Relaxed structures from a DFT study of these cases:
- bis(ethylcyclopentadienyl)ruthenium adsorbed on a full inhibitor layer of dichlorodimethylsilane (bound by SiMe2Cl2 + H* → SiC2H6Cl* + HCl; 2.8 per nm²) on amorphous SiO2 with 4.1 OH per nm²
- the reaction O-H* + Ru(EtCp)2 → O-Ru(EtCp)* + EtCpH (Ru(EtCp)2 = bis(ethylcyclopentadienyl)ruthenium) at a full inhibitor layer of dichlorodimethylsilane (bound by SiMe2Cl2 + H* → SiC2H6Cl* + HCl; 2.8 per nm²) on amorphous SiO2 with 4.1 OH per nm²
- the reaction O-[C2H6ClSi]* + Ru(EtCp)2 → O-Ru(EtCp)* + [C2H6ClSi]EtCp (Ru(EtCp)2 = bis(ethylcyclopentadienyl)ruthenium) at a full inhibitor layer of dichlorodimethylsilane (bound by SiMe2Cl2 + H* → SiC2H6Cl* + HCl; 2.8 per nm²) on amorphous SiO2 with 4.1 OH per nm²
- bis(ethylcyclopentadienyl)ruthenium adsorbed on a full inhibitor layer of dichlorodimethylsilane (bound by SiMe2Cl2 + H* → SiC2H6Cl* + HCl; 2.8 per nm²), less one molecule per cell, on amorphous SiO2 with 4.1 OH per nm²
- the reaction O-H* + Ru(EtCp)2 → O-Ru(EtCp)* + EtCpH (Ru(EtCp)2 = bis(ethylcyclopentadienyl)ruthenium) at a full inhibitor layer of dichlorodimethylsilane (bound by SiMe2Cl2 + H* → SiC2H6Cl* + HCl; 2.8 per nm²), less one molecule per cell, on amorphous SiO2 with 4.1 OH per nm²
- the reaction O-[C2H6ClSi]* + Ru(EtCp)2 → O-Ru(EtCp)* + [C2H6ClSi]EtCp (Ru(EtCp)2 = bis(ethylcyclopentadienyl)ruthenium) at a full inhibitor layer of dichlorodimethylsilane (bound by SiMe2Cl2 + H* → SiC2H6Cl* + HCl; 2.8 per nm²), less one molecule per cell, on amorphous SiO2 with 4.1 OH per nm²

They can include metastable forms and reference structures, such as a clean host or a free molecule. Learned potentials proposed many of the starting structures, and made any amorphous part.

A slab (C22Cl4H50O60RuSi33), relaxed in r2SCAN+rVV10 with the first 34 atoms held:
170
Lattice="12.0481 0 0 -0.1842 12.0409 0 0 0 32.5" pbc="T T F"
H 6.495 8.504 6
H 1.397 2.37 6.221
H 5.891 4.253 6.189
H 11.44 11.547 6.236
O 0.269 11.591 6.618
O 0.771 2.226 6.933
O 8.161 3.645 7.092
H 10.633 4.226 7.212
Si 6.606 3.958 7.436
Si 6.571 8.685 7.449
Si 0.771 0.764 7.654
O 7.192 10.182 7.744
H 2.94 4.14 7.884
Si 9.444 3.98 8.027
O 5.941 2.668 8.148
O 7.549 7.546 8.092
O 5.076 8.57 8.086
O 2.237 0.405 8.21
O 6.488 5.182 8.481
O 9.145 0.083 8.704
O 11.695 0.874 8.784
O 9.067 5.368 8.81
O 3.884 10.753 8.875
O 9.703 2.679 8.951
Si 7.654 6.183 8.968
Si 7.948 10.878 9.001
Si 3.326 0.06 9.347
Si 10.2 1.178 9.301
Si 4.285 9.267 9.312
O 8.806 9.659 9.647
O 2.968 8.441 9.835
O 6.863 11.426 10.101
O 5.329 9.28 10.562
O 2.308 11.819 10.685
Si 3.013 4.307 9.327
O 3.035 5.901 9.475
O 4.473 1.162 9.662
Si 5.358 2.517 9.66
O 4.37 3.74 9.991
O 1.788 3.625 10.14
O 7.297 6.478 10.507
Si 2.858 7.029 10.585
O 6.537 2.654 10.772
O 10.347 1.095 10.904
Si 9.196 9.481 11.216
O 1.406 6.793 11.278
O 11.731 3.287 11.545
O 10.672 10.04 11.475
O 4.123 7.053 11.612
Si 1.301 3.328 11.657
O 9.019 7.965 11.734
Si 7.115 11.49 11.723
O 9.047 3.185 11.765
Si 10.456 2.366 11.906
Si 7.672 7.082 11.947
Si 4.979 8.414 11.935
O 7.94 0.885 12.012
Si 7.6 2.457 11.977
Si 1.996 0.317 12.119
O 8.184 10.362 12.102
O 1.982 1.949 12.194
O 0.295 11.885 12.304
O 6.42 7.96 12.519
O 1.7 4.582 12.642
Si 1.16 6.118 12.736
Si 11.424 10.655 12.761
O 5.933 11.303 12.823
O 4.005 9.294 12.876
O 7.985 5.884 12.97
O 2.717 11.623 13.235
O 11.682 6.098 13.317
O 0.293 9.415 13.253
O 10.742 1.875 13.415
O 7.056 2.818 13.459
O 1.895 7.182 13.734
H 4.844 4.689 13.819
O 10.409 11.282 13.879
Si 3.345 10.312 13.953
Si 1.127 8.514 14.305
H 10.093 3.964 14.409
Si 10.268 0.738 14.473
Si 8.513 5.627 14.473
Si 5.907 11.395 14.469
O 8.704 1.033 14.705
O 9.187 4.158 14.662
Si 7.366 1.945 14.823
Si 11.238 6.547 14.834
O 9.638 6.757 14.83
O 6.142 0.892 14.94
C 4.664 4.512 14.882
O 2.264 9.504 14.872
O 4.484 10.818 14.955
H 4.828 3.455 15.091
H 3.613 4.74 15.081
O 7.058 10.525 15.202
O -0.019 7.901 15.29
O 7.29 5.689 15.503
Cl 4.957 7.531 15.627
O 11.07 0.966 15.845
O 11.651 5.375 15.867
Si 5.711 5.61 15.934
Cl 1.959 0.95 16.132
H 11.557 10.148 16.075
O 7.298 2.825 16.174
H 8.06 3.399 16.318
H 9.22 8.754 16.483
H 7.752 7.79 16.646
Si 7.298 10.213 16.801
Si 0.113 0.383 16.914
C 8.273 8.669 17.018
C -0.124 10.579 17.005
H 0.861 10.159 17.215
H 1.302 3.459 17.38
H 4.945 9.713 17.386
Si 11.667 5.261 17.507
Cl 8.522 11.708 17.582
H 1.996 5.019 17.814
C 5.628 5.306 17.752
C 5.736 10.348 17.783
H 11.235 10.273 17.795
H 5.39 11.385 17.781
H 4.022 2.71 17.975
Cl 9.95 4.212 18.042
H 5.958 4.296 18.004
C 1.143 4.353 17.983
H 10.642 7.457 17.975
H 4.605 5.431 18.111
H 0.354 7.536 18.077
H 8.487 8.53 18.081
H 6.259 6.023 18.282
C 11.531 6.921 18.31
H 11.728 2.202 18.539
C 11.944 1.139 18.582
H 7.565 2.137 18.684
H 3.736 0.19 18.835
H 5.927 10.068 18.822
C 3.799 2.415 18.989
H 1.152 4.062 19.033
H 11.108 0.652 19.091
H 0.801 0.994 19.177
C 3.648 1.073 19.449
H 11.467 6.803 19.394
C 7.336 2.077 19.737
C 3.587 3.286 20.103
H 3.632 4.365 20.086
H 7.055 11.914 20.095
H 3.41 10.383 20.334
H 7.22 4.219 20.358
C 7.151 0.874 20.485
Ru 5.298 2.027 20.521
C 7.146 3.177 20.627
C 3.346 1.099 20.85
C 3.302 2.476 21.245
C 3.631 10.703 21.355
H 4.705 10.886 21.418
H 1.779 11.754 21.667
C 2.855 11.963 21.721
C 6.843 1.236 21.831
C 6.834 2.666 21.93
H 3.375 9.88 22.023
H 3.085 2.832 22.242
H 6.634 5.456 22.334
H 5.033 4.728 22.455
H 6.659 0.555 22.649
H 3.243 0.194 22.761
C 5.997 4.826 22.957
C 6.623 3.456 23.183
H 7.59 3.579 23.688
H 5.998 2.868 23.862
H 5.845 5.345 23.904

A slab (C22Cl4H50O60RuSi33), relaxed in r2SCAN+rVV10 with the first 34 atoms held:
170
Lattice="12.0481 0 0 -0.1842 12.0409 0 0 0 32.5" pbc="T T F"
H 6.495 8.504 6
H 1.397 2.37 6.221
H 5.891 4.253 6.189
H 11.44 11.547 6.236
O 0.269 11.591 6.618
O 0.771 2.226 6.933
O 8.161 3.645 7.092
H 10.633 4.226 7.212
Si 6.606 3.958 7.436
Si 6.571 8.685 7.449
Si 0.771 0.764 7.654
O 7.192 10.182 7.744
H 2.94 4.14 7.884
Si 9.444 3.98 8.027
O 5.941 2.668 8.148
O 7.549 7.546 8.092
O 5.076 8.57 8.086
O 2.237 0.405 8.21
O 6.488 5.182 8.481
O 9.145 0.083 8.704
O 11.695 0.874 8.784
O 9.067 5.368 8.81
O 3.884 10.753 8.875
O 9.703 2.679 8.951
Si 7.654 6.183 8.968
Si 7.948 10.878 9.001
Si 3.326 0.06 9.347
Si 10.2 1.178 9.301
Si 4.285 9.267 9.312
O 8.806 9.659 9.647
O 2.968 8.441 9.835
O 6.863 11.426 10.101
O 5.329 9.28 10.562
O 2.308 11.819 10.685
Si 3.016 4.305 9.327
O 3.053 5.899 9.463
O 4.474 1.16 9.661
Si 5.36 2.514 9.66
O 4.37 3.735 9.993
O 1.788 3.631 10.144
O 7.294 6.473 10.507
Si 2.868 7.025 10.574
O 6.536 2.651 10.773
O 10.343 1.095 10.904
Si 9.194 9.475 11.215
O 1.41 6.787 11.252
O 11.725 3.281 11.543
O 10.673 10.027 11.478
O 4.127 7.05 11.608
Si 1.291 3.325 11.657
O 9.015 7.96 11.734
Si 7.112 11.485 11.725
O 9.045 3.179 11.757
Si 10.452 2.363 11.917
Si 7.669 7.077 11.947
Si 4.978 8.414 11.935
O 7.931 0.881 12.021
Si 7.603 2.456 11.974
Si 1.99 0.31 12.119
O 8.184 10.359 12.101
O 1.969 1.943 12.195
O 0.295 11.861 12.311
O 6.419 7.958 12.518
O 1.678 4.582 12.643
Si 1.15 6.123 12.707
Si 11.416 10.64 12.771
O 5.936 11.289 12.83
O 3.997 9.296 12.867
O 7.978 5.878 12.973
O 2.715 11.621 13.235
O 11.661 6.151 13.254
O 0.267 9.392 13.277
O 10.748 1.838 13.41
O 7.069 2.829 13.458
H 4.958 4.743 13.647
O 1.897 7.17 13.715
O 10.396 11.263 13.886
Si 3.339 10.307 13.952
Si 1.13 8.493 14.306
Si 10.255 0.723 14.472
Si 8.506 5.638 14.477
Si 5.899 11.394 14.475
O 9.213 4.175 14.628
O 8.693 1.028 14.712
C 4.694 4.564 14.692
Si 7.357 1.944 14.816
H 3.635 4.807 14.807
Si 11.234 6.538 14.787
O 9.638 6.763 14.839
O 6.128 0.898 14.927
H 4.826 3.502 14.905
O 2.261 9.489 14.867
H 10.105 4.139 14.996
O 4.475 10.815 14.955
O 7.042 10.536 15.233
O 0.008 7.848 15.305
O 7.275 5.729 15.501
Cl 4.932 7.562 15.522
O 11.633 5.288 15.745
Si 5.67 5.642 15.829
O 11.048 0.938 15.857
H 11.305 10.03 16.086
Cl 1.916 0.596 16.205
O 7.277 2.843 16.156
H 8.003 3.47 16.251
H 9.206 8.795 16.472
H 7.755 7.826 16.719
Si 7.245 10.224 16.839
Si 0.003 0.236 16.939
H 1.425 3.228 16.881
C 11.633 10.449 17.036
H 2.23 4.775 17.131
C 8.285 8.719 17.052
H 0.513 9.954 17.329
Si 11.906 5.069 17.356
H 4.974 9.47 17.439
C 1.431 4.125 17.504
C 5.466 5.305 17.628
H 4.014 2.119 17.656
H 5.169 11.208 17.708
Cl 8.346 11.8 17.66
C 5.663 10.238 17.788
H 10.866 10.22 17.779
H 5.807 4.303 17.892
H 4.415 5.381 17.907
Cl 10.258 3.981 18.005
H 0.7 7.288 17.981
H 10.986 7.235 18.094
H 8.545 8.598 18.106
H 6.025 6.033 18.221
C 11.901 6.668 18.28
C 4.423 1.633 18.529
H 1.691 3.835 18.523
C 11.911 0.995 18.617
H 6.534 2.358 18.563
H 0.271 2 18.679
H 5.879 10.069 18.846
H 10.863 1.028 18.924
C 5.755 1.769 19.019
H 0.4 0.364 19.331
H 2.713 0.392 19.262
C 3.734 0.717 19.38
H -0.077 6.478 19.354
H 8.533 1.891 19.728
H 3.443 5.147 19.866
C 5.905 0.943 20.177
C 4.645 0.296 20.398
Ru 4.348 2.438 20.563
H 7.432 11.816 20.613
C 3.62 4.496 20.706
C 8.194 1.837 20.764
C 7.171 0.722 20.944
H 7.762 2.807 21.02
H 1.642 3.48 21.003
H 5.76 4.913 21.221
H 4.246 11.635 21.19
C 2.668 3.619 21.308
H 9.071 1.671 21.392
C 4.847 4.373 21.428
H 6.934 0.594 22.004
C 3.308 2.961 22.402
C 4.662 3.425 22.487
H 2.848 2.235 23.054
H 6.658 3.007 23.069
H 5.222 0.94 23.528
C 5.669 3.058 23.532
C 5.36 1.749 24.248
H 5.723 3.868 24.27
H 4.447 1.827 24.839
H 6.17 1.473 24.925

A slab (C22Cl4H50O60RuSi33), relaxed in r2SCAN+rVV10 with the first 34 atoms held:
170
Lattice="12.0481 0 0 -0.1842 12.0409 0 0 0 32.5" pbc="T T F"
H 6.495 8.504 6
H 1.397 2.37 6.221
H 5.891 4.253 6.189
H 11.44 11.547 6.236
O 0.269 11.591 6.618
O 0.771 2.226 6.933
O 8.161 3.645 7.092
H 10.633 4.226 7.212
Si 6.606 3.958 7.436
Si 6.571 8.685 7.449
Si 0.771 0.764 7.654
O 7.192 10.182 7.744
H 2.94 4.14 7.884
Si 9.444 3.98 8.027
O 5.941 2.668 8.148
O 7.549 7.546 8.092
O 5.076 8.57 8.086
O 2.237 0.405 8.21
O 6.488 5.182 8.481
O 9.145 0.083 8.704
O 11.695 0.874 8.784
O 9.067 5.368 8.81
O 3.884 10.753 8.875
O 9.703 2.679 8.951
Si 7.654 6.183 8.968
Si 7.948 10.878 9.001
Si 3.326 0.06 9.347
Si 10.2 1.178 9.301
Si 4.285 9.267 9.312
O 8.806 9.659 9.647
O 2.968 8.441 9.835
O 6.863 11.426 10.101
O 5.329 9.28 10.562
O 2.308 11.819 10.685
Si 3.015 4.306 9.327
O 3.054 5.901 9.465
O 4.475 1.159 9.663
Si 5.359 2.515 9.659
O 4.369 3.736 9.992
O 1.787 3.633 10.143
O 7.294 6.474 10.507
Si 2.866 7.026 10.577
O 6.536 2.656 10.772
O 10.344 1.096 10.903
Si 9.196 9.477 11.214
O 1.408 6.788 11.256
O 11.726 3.286 11.542
O 10.677 10.024 11.475
O 4.124 7.053 11.613
Si 1.292 3.328 11.657
O 9.014 7.963 11.733
Si 7.115 11.489 11.724
O 9.047 3.183 11.755
Si 10.454 2.365 11.915
Si 7.669 7.079 11.946
Si 4.978 8.416 11.936
O 7.933 0.886 12.014
Si 7.604 2.46 11.972
Si 1.99 0.312 12.118
O 8.19 10.366 12.1
O 1.97 1.945 12.195
O 0.295 11.862 12.308
O 6.42 7.96 12.519
O 1.685 4.583 12.645
Si 1.155 6.123 12.713
Si 11.419 10.638 12.768
O 5.941 11.293 12.833
O 4.002 9.3 12.872
O 7.985 5.88 12.97
O 2.713 11.625 13.238
O 11.667 6.147 13.268
O 0.274 9.393 13.274
O 10.749 1.839 13.407
O 7.073 2.83 13.457
H 4.934 4.73 13.692
O 1.902 7.172 13.719
O 10.401 11.261 13.884
Si 3.341 10.313 13.955
Si 1.134 8.497 14.308
Si 10.257 0.722 14.467
Si 8.509 5.65 14.477
Si 5.902 11.397 14.478
O 9.213 4.186 14.635
O 8.693 1.019 14.702
C 4.697 4.548 14.742
Si 7.362 1.944 14.814
Si 11.237 6.544 14.797
O 9.64 6.775 14.84
O 6.131 0.902 14.933
H 3.636 4.771 14.881
O 2.262 9.496 14.871
H 4.854 3.49 14.955
H 10.105 4.146 15.002
O 4.476 10.822 14.958
O 7.042 10.537 15.24
O 0.012 7.855 15.309
O 7.276 5.751 15.496
Cl 4.908 7.553 15.552
O 11.625 5.301 15.769
O 11.047 0.943 15.853
Si 5.679 5.645 15.855
H 11.349 10.044 16.091
Cl 1.917 0.663 16.22
O 7.298 2.846 16.154
H 8.025 3.475 16.227
H 9.198 8.8 16.489
H 7.748 7.832 16.748
Si 7.244 10.236 16.848
Si 0.008 0.261 16.942
H 1.432 3.312 17.008
C 11.673 10.47 17.038
C 8.278 8.728 17.071
H 2.192 4.874 17.305
H 0.563 9.995 17.327
Si 11.845 5.115 17.393
H 4.982 9.477 17.468
C 1.383 4.21 17.626
H 4.041 2.177 17.661
C 5.531 5.31 17.659
H 5.157 11.223 17.691
Cl 8.357 11.809 17.653
H 10.914 10.225 17.784
C 5.662 10.261 17.797
H 5.984 4.354 17.923
Cl 10.205 3.998 18.007
H 4.483 5.268 17.959
H 0.547 7.375 17.996
H 10.834 7.259 18.063
H 8.541 8.618 18.126
H 6.016 6.101 18.235
C 11.764 6.73 18.285
C 4.439 1.683 18.534
H 6.585 2.293 18.517
C 11.884 1.018 18.617
H 0.25 2.021 18.691
H 1.58 3.927 18.662
H 10.831 1.06 18.901
H 5.878 10.123 18.859
C 5.787 1.751 18.996
H 0.35 0.383 19.343
H 2.677 0.551 19.32
C 3.717 0.818 19.412
H 11.811 6.565 19.363
H 8.513 1.952 19.826
H 3.364 5.161 19.86
C 5.911 0.938 20.167
C 4.624 0.36 20.418
H 7.433 11.784 20.544
Ru 4.453 2.518 20.556
C 3.68 4.558 20.696
C 7.165 0.664 20.934
C 8.19 1.788 20.856
H 5.854 5.06 20.887
H 7.763 2.724 21.223
C 4.997 4.512 21.246
H 4.208 11.724 21.227
H 1.797 3.508 21.298
H 9.076 1.554 21.447
C 2.849 3.688 21.464
H 6.905 0.461 21.977
H 2.291 0.672 22.288
C 4.972 3.614 22.357
C 3.644 3.094 22.498
H 1.132 1.853 22.894
H 5.809 3.364 22.993
C 2.015 1.27 23.159
C 3.172 2.169 23.575
H 4.017 1.56 23.907
H 1.733 0.596 23.969
H 2.87 2.767 24.444

A slab (C8Cl4H32O60Si33), relaxed in r2SCAN+rVV10 with the first 34 atoms held:
137
Lattice="12.0481 0 0 -0.1842 12.0409 0 0 0 27.5" pbc="T T F"
H 6.495 8.504 6
H 1.397 2.37 6.221
H 5.891 4.253 6.189
H 11.44 11.547 6.235
O 0.269 11.591 6.618
O 0.771 2.226 6.933
O 8.161 3.645 7.092
H 10.633 4.226 7.212
Si 6.606 3.958 7.436
Si 6.571 8.685 7.449
Si 0.771 0.764 7.654
O 7.192 10.182 7.743
H 2.94 4.14 7.884
Si 9.444 3.98 8.027
O 5.941 2.668 8.148
O 7.549 7.546 8.092
O 5.076 8.57 8.086
O 2.237 0.405 8.21
O 6.488 5.182 8.481
O 9.145 0.083 8.704
O 11.695 0.874 8.784
O 9.067 5.368 8.81
O 3.884 10.753 8.875
O 9.703 2.679 8.951
Si 7.654 6.183 8.968
Si 7.948 10.878 9
Si 3.326 0.06 9.347
Si 10.2 1.178 9.301
Si 4.285 9.267 9.312
O 8.806 9.659 9.647
O 2.968 8.441 9.835
O 6.863 11.426 10.101
O 5.329 9.28 10.562
O 2.308 11.819 10.685
Si 3.021 4.311 9.331
O 3.046 5.903 9.483
O 4.478 1.161 9.666
Si 5.366 2.515 9.663
O 4.379 3.739 9.994
O 1.797 3.635 10.151
O 7.299 6.475 10.511
Si 2.857 7.032 10.593
O 6.559 2.661 10.77
O 10.331 1.072 10.901
Si 9.209 9.477 11.209
O 1.406 6.798 11.283
O 10.689 10.03 11.444
O 11.742 3.243 11.539
O 4.122 7.06 11.621
Si 1.308 3.33 11.666
O 9.022 7.964 11.727
Si 7.117 11.47 11.725
O 9.081 3.159 11.847
Si 10.492 2.31 11.928
Si 7.664 7.102 11.947
Si 4.969 8.427 11.939
O 7.941 0.868 12.001
Si 7.609 2.434 11.981
Si 1.997 0.325 12.117
O 8.202 10.359 12.101
O 2.005 1.957 12.2
O 0.286 11.909 12.275
O 6.417 7.986 12.514
O 1.659 4.589 12.655
Si 1.123 6.13 12.738
Si 11.456 10.644 12.724
O 5.951 11.279 12.839
O 3.989 9.31 12.868
O 7.955 5.927 13.001
O 0.388 9.431 13.151
O 2.703 11.633 13.244
O 11.636 6.159 13.286
O 10.774 1.798 13.422
O 7.091 2.796 13.468
H 5.139 4.818 13.566
H 9.347 3.829 13.711
O 1.876 7.165 13.756
O 10.435 11.218 13.864
Si 3.33 10.318 13.958
Si 1.125 8.531 14.274
Si 10.286 0.665 14.478
Si 8.503 5.686 14.503
Si 5.906 11.375 14.486
O 9.262 4.249 14.577
C 4.769 4.623 14.574
H 3.717 4.919 14.595
O 8.718 0.986 14.688
Si 7.384 1.904 14.829
H 4.828 3.551 14.764
Si 11.226 6.59 14.826
O 6.144 0.879 14.942
O 9.628 6.796 14.894
O 2.26 9.498 14.875
O 4.473 10.818 14.956
O -0.085 8.001 15.218
O 7.036 10.515 15.257
O 7.305 5.73 15.569
Cl 4.962 7.56 15.603
Si 5.686 5.62 15.831
O 11.07 0.846 15.861
O 11.781 5.488 15.854
O 7.342 2.819 16.153
Cl 1.936 0.499 16.329
H 8.088 3.419 16.251
H 11.507 9.922 16.436
H 2.519 4.229 16.511
H 9.198 8.844 16.541
H 1.185 3.1 16.646
H 7.763 7.859 16.798
Si 7.226 10.25 16.879
Si 12.042 0.26 17.039
C 1.672 3.94 17.14
H 2.137 7.205 17.075
C 8.279 8.762 17.124
Si 0.515 5.363 17.288
C 11.628 10.498 17.352
H 4.935 9.511 17.481
C 5.415 5.148 17.593
H 5.136 11.255 17.683
Cl 8.278 11.868 17.674
H 5.705 4.108 17.754
C 1.357 6.93 17.791
C 5.626 10.287 17.807
H 4.366 5.267 17.869
H 0.653 7.759 17.867
H 0.459 10.116 17.877
H 10.748 10.333 17.976
H 2.062 3.597 18.099
H 8.546 8.651 18.177
H 6.012 5.783 18.25
H 11.833 2.322 18.405
C 11.824 1.248 18.58
Cl 11.088 4.975 18.693
H 1.83 6.793 18.767
H 5.837 10.153 18.87
H 10.863 0.993 19.033
H 0.563 1.008 19.297

A slab (C22Cl4H50O60RuSi33), relaxed in r2SCAN+rVV10 with the first 34 atoms held:
170
Lattice="12.0481 0 0 -0.1842 12.0409 0 0 0 32.5" pbc="T T F"
H 6.495 8.504 6
H 1.397 2.37 6.221
H 5.891 4.253 6.189
H 11.44 11.547 6.236
O 0.269 11.591 6.618
O 0.771 2.226 6.933
O 8.161 3.645 7.092
H 10.633 4.226 7.212
Si 6.606 3.958 7.436
Si 6.571 8.685 7.449
Si 0.771 0.764 7.654
O 7.192 10.182 7.744
H 2.94 4.14 7.884
Si 9.444 3.98 8.027
O 5.941 2.668 8.148
O 7.549 7.546 8.092
O 5.076 8.57 8.086
O 2.237 0.405 8.21
O 6.488 5.182 8.481
O 9.145 0.083 8.704
O 11.695 0.874 8.784
O 9.067 5.368 8.81
O 3.884 10.753 8.875
O 9.703 2.679 8.951
Si 7.654 6.183 8.968
Si 7.948 10.878 9.001
Si 3.326 0.06 9.347
Si 10.2 1.178 9.301
Si 4.285 9.267 9.312
O 8.806 9.659 9.647
O 2.968 8.441 9.835
O 6.863 11.426 10.101
O 5.329 9.28 10.562
O 2.308 11.819 10.685
Si 3.011 4.309 9.333
O 3.019 5.902 9.49
O 4.475 1.163 9.665
Si 5.366 2.518 9.67
O 4.373 3.742 9.991
O 1.786 3.631 10.153
O 7.303 6.488 10.503
Si 2.854 7.034 10.6
O 6.537 2.654 10.803
O 10.322 1.074 10.904
Si 9.224 9.491 11.206
O 1.409 6.803 11.317
O 10.694 10.075 11.441
O 11.742 3.235 11.57
O 4.133 7.05 11.612
Si 1.31 3.327 11.673
O 9.047 7.975 11.721
Si 7.112 11.457 11.721
O 9.057 3.145 11.845
Si 10.473 2.312 11.937
Si 7.691 7.105 11.934
Si 4.979 8.419 11.934
Si 7.582 2.433 12.031
Si 2.015 0.331 12.121
O 7.892 0.86 12.057
O 8.219 10.37 12.099
O 2.026 1.962 12.202
O 0.302 11.93 12.318
O 6.437 7.985 12.498
O 1.689 4.585 12.661
Si 11.443 10.676 12.738
Si 1.149 6.123 12.773
O 3.96 9.296 12.835
O 5.93 11.18 12.796
O 8.016 5.909 12.951
O 0.363 9.443 13.146
O 2.75 11.646 13.232
O 10.731 1.801 13.435
O 11.692 6.092 13.395
O 7.104 2.827 13.523
H 5.195 4.705 13.475
H 9.293 3.734 13.75
O 1.885 7.188 13.776
Si 3.341 10.311 13.938
O 10.417 11.241 13.884
Si 1.114 8.556 14.266
H 3.738 4.893 14.436
Si 5.919 11.324 14.435
Si 10.233 0.689 14.504
C 4.786 4.592 14.481
Si 8.537 5.65 14.461
O 9.315 4.238 14.571
O 6.12 0.825 14.827
O 8.682 1.016 14.772
H 4.845 3.537 14.754
Si 7.315 1.935 14.922
Si 11.249 6.594 14.903
O 9.651 6.757 14.893
O 2.243 9.536 14.862
O 4.503 10.748 14.953
Cl 4.927 7.592 15.242
O -0.092 8.041 15.223
O 7.077 10.482 15.196
O 7.289 5.815 15.459
Si 5.674 5.697 15.664
O 11.037 0.858 15.888
Cl 1.954 0.711 16.04
O 11.773 5.621 16.079
H 9.626 9.129 16.069
O 7.146 2.779 16.232
H 2.633 4.262 16.2
H 8.469 7.885 16.539
H 1.232 3.281 16.571
H 2.496 7.318 16.55
H 11.831 10.009 16.559
Si 7.473 10.091 16.732
C 8.841 8.879 16.781
Si 0.12 0.411 16.969
C 1.869 4.074 16.958
H 4.817 0.233 17.132
H 4.297 2.84 17.194
H 8.143 4.727 17.237
Si 0.869 5.586 17.257
C 1.86 7.136 17.419
C -0.144 10.666 17.424
C 5.363 5.471 17.464
H 5.742 8.565 17.486
H 1.22 8.005 17.575
H 9.396 2.3 17.675
H 9.813 4.793 17.726
H 4.308 5.291 17.673
H 5.169 10.205 17.701
Cl 8.29 11.801 17.664
H 5.95 4.626 17.829
H 9.274 8.847 17.783
C 6.046 9.567 17.787
H 2.353 3.71 17.864
C 5.006 0.887 17.968
C 4.706 2.271 18.013
C 8.823 4.451 18.045
H 5.665 6.365 18.012
H 0.761 10.399 17.977
H 11.04 10.48 18.065
Ru 6.794 2.064 18.201
H 11.897 2.526 18.261
C 8.823 2.97 18.301
H 2.515 7.038 18.289
C 0.008 1.471 18.479
H 7.707 6.934 18.737
H 6.366 9.53 18.831
H 11.215 1.135 19.092
H 0.919 1.377 19.073
Cl 11.96 5.371 19.091
C 5.652 0.559 19.213
C 5.143 2.796 19.284
C 8.424 5.046 19.361
H 9.302 6.957 19.423
H 5.859 11.633 19.488
C 8.455 2.748 19.629
H 5.032 3.812 19.635
C 8.305 6.516 19.556
C 5.68 1.705 20.051
H 8.681 1.857 20.203
C 8.205 4.058 20.251
C 7.725 6.943 20.896
H 6.715 6.548 21.029
H 7.675 8.031 20.972
H 7.903 4.194 21.281
C 6.067 1.716 21.491
H 6.907 1.035 21.654
H 8.337 6.58 21.723
H 6.402 2.713 21.778
H 4.553 0.289 22.12
H 4.039 1.971 22.23
C 4.886 1.297 22.371
H 5.162 1.313 23.426
